Relaxed structures: GaSb/Hg0.3125Zn0.125Cd0.375Mg0.1875Se on GaSb(110)

Each layer is strained to the substrate's lattice, and an alloy is one quasirandom cell.

Bulk Hg0.3125Zn0.125Cd0.375Mg0.1875Se, strained in its (110) plane (6 Cd, 5 Hg, 3 Mg, 16 Se and 2 Zn atoms), relaxed in r2SCAN+rVV10:
32
Lattice="8.6394 0 0 0 12.218 0 0 0 8.4245" pbc="T T T"
Se 2.302 4.72 1.001
Se 6.344 4.693 1.05
Hg 8.632 6.109 1.055
Zn 4.346 6.152 1.071
Se 6.453 10.542 1.114
Se 2.161 10.698 1.052
Cd 4.35 12.178 1.056
Hg 8.579 12.167 1.051
Hg 2.174 3.112 3.142
Se 4.457 7.629 3.062
Hg 2.191 9.059 3.148
Zn 6.473 9.125 3.147
Se 4.336 1.536 3.171
Se 8.621 1.569 3.168
Cd 6.461 3.097 3.15
Se 8.511 7.705 3.203
Mg 8.637 6.131 5.235
Se 6.461 10.533 5.206
Se 2.116 4.663 5.331
Se 6.542 4.652 5.272
Cd 4.338 6.114 5.256
Se 2.154 10.692 5.264
Cd 4.35 12.157 5.273
Cd 8.587 12.163 5.27
Se 8.574 7.648 7.294
Se 0.039 1.603 7.364
Se 4.276 1.569 7.37
Mg 2.178 3.093 7.384
Cd 6.463 3.065 7.384
Hg 2.188 9.067 7.38
Mg 6.465 9.109 7.383
Se 4.391 7.573 7.482

A superlattice of the two layers (12 Cd, 32 Ga, 10 Hg, 6 Mg, 32 Sb, 32 Se and 4 Zn atoms), relaxed in r2SCAN:
128
Lattice="8.6394 0 0 0 12.218 0 0 0 34.1278" pbc="T T T"
Sb 2.157 4.676 1.009
Sb 6.479 10.785 0.99
Ga 4.375 0.138 1.123
Ga 8.58 0.139 1.127
Sb 6.474 4.734 1.138
Ga 0.018 6.207 1.105
Ga 4.294 6.211 1.108
Sb 2.156 10.929 1.246
Sb 4.317 1.74 3.233
Sb 8.632 1.746 3.235
Ga 2.157 3.282 3.233
Sb 4.323 7.834 3.214
Sb 8.629 7.838 3.201
Ga 6.474 9.389 3.227
Ga 6.471 3.268 3.307
Ga 2.158 9.341 3.337
Ga 4.32 0.194 5.384
Ga 8.635 0.196 5.386
Sb 2.158 4.779 5.412
Ga 4.317 6.311 5.385
Ga 8.638 6.309 5.364
Sb 6.477 10.882 5.413
Sb 6.477 4.789 5.451
Sb 2.158 10.89 5.466
Sb 4.318 1.727 7.544
Sb 8.636 1.73 7.548
Sb 8.638 7.834 7.531
Ga 2.158 3.257 7.577
Ga 6.476 3.255 7.597
Sb 4.316 7.831 7.557
Ga 2.158 9.356 7.61
Ga 6.476 9.358 7.58
Ga 4.321 0.193 9.695
Ga 8.636 0.195 9.698
Sb 2.157 4.78 9.745
Ga 4.319 6.311 9.722
Ga 8.638 6.309 9.684
Sb 6.48 4.783 9.751
Sb 2.158 10.891 9.755
Sb 6.48 10.883 9.75
Sb 4.321 1.726 11.845
Sb 0 7.838 11.841
Sb 8.637 1.709 11.862
Ga 2.155 3.241 11.907
Ga 6.483 3.244 11.903
Sb 4.318 7.852 11.877
Ga 2.154 9.372 11.919
Ga 6.483 9.375 11.941
Ga 0.001 0.206 14.036
Ga 4.319 0.229 14.008
Ga 0.003 6.284 13.968
Ga 4.317 6.327 14.025
Sb 2.173 4.776 14.07
Sb 6.466 4.788 14.05
Sb 2.174 10.901 14.083
Sb 6.465 10.898 14.13
Sb 0 1.8 16.141
Sb 0.007 7.862 16.062
Sb 4.325 1.655 16.212
Ga 2.226 3.243 16.246
Ga 6.42 3.236 16.193
Ga 2.221 9.284 16.187
Ga 6.423 9.262 16.248
Sb 4.313 7.686 16.274
Hg 8.625 6.172 18.147
Hg 8.572 12.183 18.116
Se 6.378 4.549 18.276
Se 2.272 4.587 18.323
Zn 4.348 6.018 18.31
Se 2.136 10.54 18.282
Cd 4.351 12.044 18.306
Se 6.491 10.415 18.442
Hg 2.153 2.872 20.421
Cd 6.483 2.882 20.371
Se 4.455 7.426 20.358
Hg 2.162 8.827 20.371
Zn 6.481 8.897 20.446
Se 4.342 1.34 20.479
Se 8.62 1.339 20.463
Se 8.499 7.476 20.529
Se 6.541 4.44 22.504
Se 6.46 10.336 22.484
Se 2.162 10.484 22.485
Se 2.12 4.451 22.605
Mg 0 5.905 22.551
Cd 4.338 5.908 22.552
Cd 4.351 11.96 22.58
Cd 8.593 11.955 22.568
Mg 2.182 2.879 24.648
Cd 6.469 2.86 24.622
Se 8.581 7.44 24.591
Hg 2.192 8.878 24.607
Mg 6.48 8.906 24.64
Se 0.047 1.397 24.659
Se 4.278 1.362 24.678
Se 4.401 7.381 24.76
Se 2.303 4.517 26.668
Se 6.348 4.48 26.725
Se 2.168 10.484 26.734
Zn 4.351 5.943 26.76
Hg 8.632 5.908 26.781
Se 6.462 10.335 26.787
Cd 4.354 11.974 26.793
Hg 8.591 11.965 26.774
Hg 2.181 2.906 28.781
Cd 6.463 2.902 28.83
Se 4.457 7.405 28.755
Hg 2.189 8.839 28.821
Zn 6.475 8.895 28.793
Se 4.343 1.327 28.919
Se 8.623 1.371 28.895
Se 8.512 7.477 28.949
Se 6.469 10.321 30.825
Se 2.117 4.456 30.986
Se 6.546 4.454 30.963
Mg 0.003 5.927 31.004
Cd 4.338 5.919 30.974
Se 2.155 10.45 30.95
Cd 4.34 11.912 31.004
Cd 8.606 11.918 30.958
Mg 2.153 2.854 32.985
Mg 6.489 8.929 32.983
Se 0.024 1.366 33.092
Se 4.297 1.388 33.101
Se 4.332 7.518 33.125
Se 8.614 7.47 33.093
Cd 6.489 2.961 33.154
Hg 2.133 9.175 33.342
